Relaxed structures: Ir(001) on ZrO2(111) (baddeleyite structure)

The metal film is strained to fit the substrate, and the learned potential PET-MAD placed it. DFT then relaxed the substrate's upper half and the film's two nearest planes, with the rest of the film rigid.

The substrate's slab alone (48 O and 24 Zr atoms), relaxed in r2SCAN+rVV10:
72
Lattice="-3.1438 6.7435 0 -11.5124 -6.7435 0 0 0 26.4163" pbc="T T F"
O -8.192 -3.177 5.5
O -4.007 3.567 5.5
O -12.588 -3.841 5.769
O -10.505 -1.284 5.839
O -3.177 -1.284 5.839
O -8.403 2.902 5.769
O -14.014 -0.474 6.025
O -6.686 -0.474 6.025
Zr -8.525 -1.471 6.437
Zr -4.341 5.273 6.437
Zr -12.264 -1.862 6.503
Zr -4.935 -1.862 6.503
Zr -10.31 2.312 6.693
Zr -2.982 2.312 6.693
Zr -11.151 -5.145 6.773
Zr -6.967 1.599 6.773
O -8.873 0.697 7.093
O -1.545 0.697 7.093
O -9.082 -5.169 7.156
O -4.898 1.574 7.156
O -6.886 -2.627 7.619
O -2.702 4.117 7.619
O -11.204 -3.272 7.751
O -7.02 3.471 7.751
O -12.047 -0.917 8.326
O -4.719 -0.917 8.326
O -9.062 -1.569 8.499
O -4.878 5.175 8.499
O -11.082 -5.798 8.73
O -6.898 0.945 8.73
O -10.292 1.859 8.908
O -2.964 1.859 8.908
Zr -12.204 0.881 9.282
Zr -4.876 0.882 9.282
Zr -8.779 0.402 9.359
Zr -1.451 0.402 9.359
Zr -10.941 -2.299 9.516
Zr -6.757 4.445 9.516
Zr -7.513 -2.782 9.652
Zr -3.329 3.961 9.652
O -9.37 -3.768 9.977
O -5.186 2.976 9.977
O -12.811 -2.851 10.163
O -5.483 -2.851 10.163
O -10.656 -0.333 10.381
O -3.328 -0.333 10.381
O -7.67 -0.973 10.563
O -3.486 5.771 10.563
O -8.515 1.372 11.14
O -1.187 1.372 11.14
O -12.831 0.727 11.265
O -5.502 0.728 11.265
O -7.478 -3.457 11.754
O -10.826 -2.605 11.779
O -3.294 3.286 11.754
O -6.642 4.139 11.779
Zr -12.73 -3.5 12.12
Zr -8.546 3.243 12.12
Zr -9.394 -4.217 12.192
Zr -5.21 2.526 12.192
Zr -11.18 -0.433 12.443
Zr -3.852 -0.433 12.443
Zr -7.449 -0.033 12.382
Zr -0.121 -0.033 12.382
O -13.011 -1.43 12.862
O -5.683 -1.43 12.862
O -9.203 -0.622 13.049
O -1.875 -0.622 13.049
O -11.301 -4.8 13.122
O -7.117 1.943 13.122
O -11.51 1.273 13.381
O -4.182 1.273 13.381

The strained film alone (56 Ir atoms), relaxed in r2SCAN+rVV10:
56
Lattice="-3.1438 6.7435 0 -11.5124 -6.7435 0 0 0 26.4163" pbc="T T F"
Ir -9.779 -5.472 15.618
Ir -12.322 -4.509 15.618
Ir -8.808 -3.064 15.618
Ir -11.351 -2.101 15.618
Ir -5.294 -1.619 15.618
Ir -13.894 -1.137 15.618
Ir -7.837 -0.656 15.618
Ir -1.78 -0.174 15.618
Ir -10.38 0.308 15.618
Ir -4.323 0.789 15.618
Ir -6.866 1.753 15.618
Ir -9.409 2.716 15.618
Ir -3.352 3.198 15.618
Ir -5.895 4.161 15.618
Ir -11.535 -6.195 17.485
Ir -10.564 -3.786 17.485
Ir -13.107 -2.823 17.485
Ir -7.051 -2.341 17.485
Ir -9.593 -1.378 17.485
Ir -3.537 -0.896 17.485
Ir -12.136 -0.415 17.485
Ir -6.08 0.067 17.485
Ir -8.623 1.03 17.485
Ir -2.566 1.512 17.485
Ir -11.165 1.994 17.485
Ir -5.109 2.475 17.485
Ir -7.652 3.439 17.485
Ir -4.138 4.884 17.485
Ir -9.778 -5.472 19.453
Ir -12.321 -4.508 19.453
Ir -8.807 -3.063 19.453
Ir -11.35 -2.1 19.453
Ir -5.293 -1.618 19.453
Ir -13.893 -1.137 19.453
Ir -7.836 -0.655 19.453
Ir -1.78 -0.173 19.453
Ir -10.379 0.309 19.453
Ir -4.322 0.79 19.453
Ir -6.865 1.754 19.453
Ir -9.408 2.717 19.453
Ir -3.351 3.199 19.453
Ir -5.894 4.162 19.453
Ir -11.535 -6.194 21.37
Ir -10.564 -3.786 21.37
Ir -13.107 -2.822 21.37
Ir -7.05 -2.341 21.37
Ir -9.593 -1.377 21.37
Ir -3.536 -0.896 21.37
Ir -12.136 -0.414 21.37
Ir -6.079 0.068 21.37
Ir -8.622 1.031 21.37
Ir -2.566 1.513 21.37
Ir -11.165 1.994 21.37
Ir -5.108 2.476 21.37
Ir -7.651 3.439 21.37
Ir -4.137 4.884 21.37
